Relaxed structures: InP0.5625Sb0.4375/In0.5Al0.5Sb on In0.125Al0.875Sb(001)

Each layer is strained to the substrate's lattice, and an alloy is one quasirandom cell.

Bulk In0.5Al0.5Sb, strained in its (001) plane (In0.5Al0.5Sb), relaxed in r2SCAN+rVV10:
{"group": "C2", "cell": {"a": 12.42, "b": 12.42, "c": 12.937, "beta": 90.0}, "sites": [["Al", "4c", 0.1213, 0.625, 0.8716], ["Al", "4c", 0.1218, 0.625, 0.3784], ["Al", "4c", 0.125, 0.8715, 0.6218], ["Al", "4c", 0.1251, 0.3785, 0.6214], ["In", "4c", 0.1251, 0.3786, 0.1286], ["In", "4c", 0.1251, 0.8714, 0.1283], ["In", "4c", 0.1286, 0.125, 0.3784], ["In", "4c", 0.1288, 0.125, 0.8715], ["Sb", "2a", 0, 0.2499, 0], ["Sb", "2a", 0, 0.739, 0], ["Sb", "2b", 0, 0.2607, 0.5], ["Sb", "2b", 0, 0.7498, 0.5], ["Sb", "4c", 0.0054, 0.5056, 0.7424], ["Sb", "4c", 0.0054, 0.9946, 0.7424], ["Sb", "4c", 0.239, 0.7502, 0.75], ["Sb", "4c", 0.2445, 0.5053, 0.9923], ["Sb", "4c", 0.2445, 0.4945, 0.4924], ["Sb", "4c", 0.25, 0.7502, 0.2653]]}

A superlattice of the two layers (12 Al, 36 In, 15 P and 33 Sb atoms), relaxed in r2SCAN:
96
Lattice="8.7823 0 0 0 8.7823 0 0 0 37.6932" pbc="T T T"
In 0.12 0.017 0.716
In 4.253 8.755 0.771
In 4.421 4.41 0.95
In 8.758 4.368 0.867
P 2.163 0.006 2.265
Sb 6.602 0.009 2.315
P 2.169 4.386 2.27
P 6.621 4.366 2.374
In 2.101 6.582 3.647
In 2.178 2.206 3.707
In 6.591 2.3 3.931
In 6.735 6.463 3.86
P 0.072 2.214 5.23
P 4.306 2.223 5.227
P 0.1 6.566 5.26
Sb 4.342 6.575 5.321
In 0.127 0.012 6.639
In 0.144 4.377 6.669
In 4.241 0.186 6.8
In 4.225 4.22 6.832
P 2.132 0.055 8.276
Sb 6.628 0.068 8.286
P 2.131 4.337 8.288
Sb 6.625 4.332 8.303
In 2.172 6.574 9.613
In 2.062 2.211 9.779
In 6.57 6.601 9.917
In 6.777 2.189 10.089
P 0.123 2.224 11.491
Sb 4.33 2.195 11.466
Sb 0.082 6.573 11.481
Sb 4.276 6.567 11.481
In 0.175 0.156 12.996
In 0.056 4.248 13.093
In 4.187 0.002 13.169
In 4.357 4.367 13.216
P 6.628 4.322 14.521
Sb 6.628 0.027 14.558
P 2.167 4.339 14.613
P 2.118 0.05 14.679
In 6.735 6.414 16.007
In 2.064 6.555 15.972
In 2.18 2.231 16.131
In 6.593 2.327 16.156
P 0.015 6.456 17.531
P 4.394 2.234 17.591
P 8.777 2.314 17.566
Sb 4.39 6.57 17.552
Al 0.011 4.39 18.814
Al 4.417 0.172 18.872
Al 4.381 4.242 18.937
In 8.758 8.77 18.86
Sb 2.292 0.032 20.441
Sb 2.166 4.362 20.386
Sb 6.613 4.439 20.403
Sb 6.489 8.742 20.521
Al 6.548 6.549 22.045
In 6.597 2.241 22.146
In 2.241 6.563 22.101
In 2.195 2.221 22.165
Sb 8.678 6.589 23.645
Sb 4.505 6.494 23.762
Sb 0 2.189 23.856
Sb 4.401 2.289 23.883
Al 4.426 4.428 25.446
In 4.427 8.748 25.446
In 8.75 4.454 25.467
In 8.742 8.715 25.472
Sb 2.296 4.499 27.037
Sb 6.486 4.403 27.139
Sb 2.202 8.682 27.139
Sb 6.576 8.779 27.239
In 2.23 2.23 28.707
Al 6.553 2.226 28.707
Al 2.234 6.556 28.716
Al 6.555 6.564 28.712
Sb 8.78 6.49 30.189
Sb 8.685 2.291 30.285
Sb 4.401 6.59 30.298
Sb 4.493 2.19 30.396
Al 4.439 4.425 31.868
Al 8.729 4.424 31.866
Al 4.422 8.746 31.896
In 8.758 8.751 31.865
Sb 2.194 4.404 33.294
Sb 6.581 4.497 33.479
Sb 2.28 8.775 33.457
Sb 6.508 8.67 33.55
In 6.554 2.207 35.123
In 2.236 2.267 35.081
In 2.202 6.519 35.116
Al 6.573 6.566 35.183
Sb 0.023 2.237 36.758
Sb 4.448 6.525 36.789
Sb 8.718 6.544 36.761
Sb 4.375 2.248 36.864
